Relaxed surfaces of KLi2VS4 (I-42m)

Miller indices refer to the conventional cell with roughly a = 6.6 Å, c = 8.1 Å. A slab's termination, or an adsorbate's site, needn't be the most stable one. Unless it was free, the lattice is the bulk crystal's, which may come from another functional.

A (101) slab (6 K, 12 Li, 24 S and 6 V atoms), relaxed in r2SCAN:
48
Lattice="6.5748 0 0 0 10.6188 0 0 0 31.0488" pbc="T T F"
K 0.193 0.285 7.935
S 5.518 3.097 8.481
S 1.953 8.433 8.621
Li 0.167 6.951 9.412
Li 3.801 2.12 9.978
S 4.541 10.343 10.123
S 1.265 5.018 10.25
V 0.039 3.271 10.285
V 3.248 8.615 10.315
S 1.349 1.563 10.536
S 4.509 6.877 10.487
Li 6.573 10.224 11.618
Li 3.277 5.002 11.676
S 5.147 3.321 11.92
S 2.032 8.795 12.105
K 6.511 6.584 12.956
K 3.165 1.152 13.084
S 1.918 4.299 13.786
S 5.301 9.597 13.759
Li 6.406 2.852 14.123
Li 3.237 8.174 14.236
S 4.468 6.229 15.294
S 1.103 0.995 15.378
V 3.191 4.501 15.507
V 6.478 9.833 15.542
S 4.39 2.721 15.671
S 1.181 8.106 15.755
Li 6.524 6.16 16.812
Li 3.119 0.863 16.926
S 2.014 4.737 17.289
S 5.205 10.036 17.263
K 6.452 2.563 17.964
K 3.223 7.75 18.093
S 5.32 5.539 18.944
S 1.859 0.395 19.128
Li 3.285 4.11 19.431
Li 6.565 9.333 19.372
S 4.636 2.153 20.513
S 1.221 7.458 20.562
V 6.535 5.72 20.734
V 3.326 0.445 20.764
S 4.553 9.316 20.799
S 1.254 3.992 20.926
Li 0.514 1.596 21.071
Li 3.454 7.383 21.636
S 5.24 5.902 22.428
S 2.231 0.619 22.567
K 3.481 3.431 23.114

A (301) slab (5 K, 10 Li, 20 S and 5 V atoms), relaxed in r2SCAN with the first 17 atoms held:
40
Lattice="6.5748 0 0 3.2874 12.9327 0 0 0 27.0715" pbc="T T F"
V 6.575 10.426 11.416
Li 3.287 12.442 11.946
S 2.048 4.662 12.019
S 7.814 8.9 12.296
K 3.287 1.525 12.476
S 4.526 7.083 12.656
S 5.336 11.321 12.933
Li 6.575 3.542 13.006
V 3.287 5.558 13.536
Li 6.575 7.574 14.066
S 8.623 12.727 14.139
S 4.526 4.032 14.416
K 3.287 9.59 14.596
S 1.239 2.215 14.775
S 2.048 6.453 15.052
Li 6.575 11.606 15.125
V 6.575 0.69 15.655
S 5.634 1.453 7.457
S 7.618 4.251 8.214
K 3.781 11.751 8.275
V 6.646 2.539 8.972
Li 4.068 1.068 9.283
S 1.607 1.261 9.901
Li 2.712 3.645 9.927
S 5.321 9.535 9.9
K 6.486 6.371 10.331
S 5.157 3.087 10.482
S 7.915 11.883 10.491
Li 3.54 8.823 11.391
Li 3.519 2.221 15.781
S 5.232 7.614 16.132
S 4.604 12.157 16.474
K 6.534 4.728 16.894
S 7.761 10.07 16.881
S 5.354 1.507 17.191
Li 2.968 8.119 17.733
V 6.307 8.614 17.72
Li 3.142 11.076 18.053
S 7.457 7.184 18.77
S 4.76 9.443 18.956
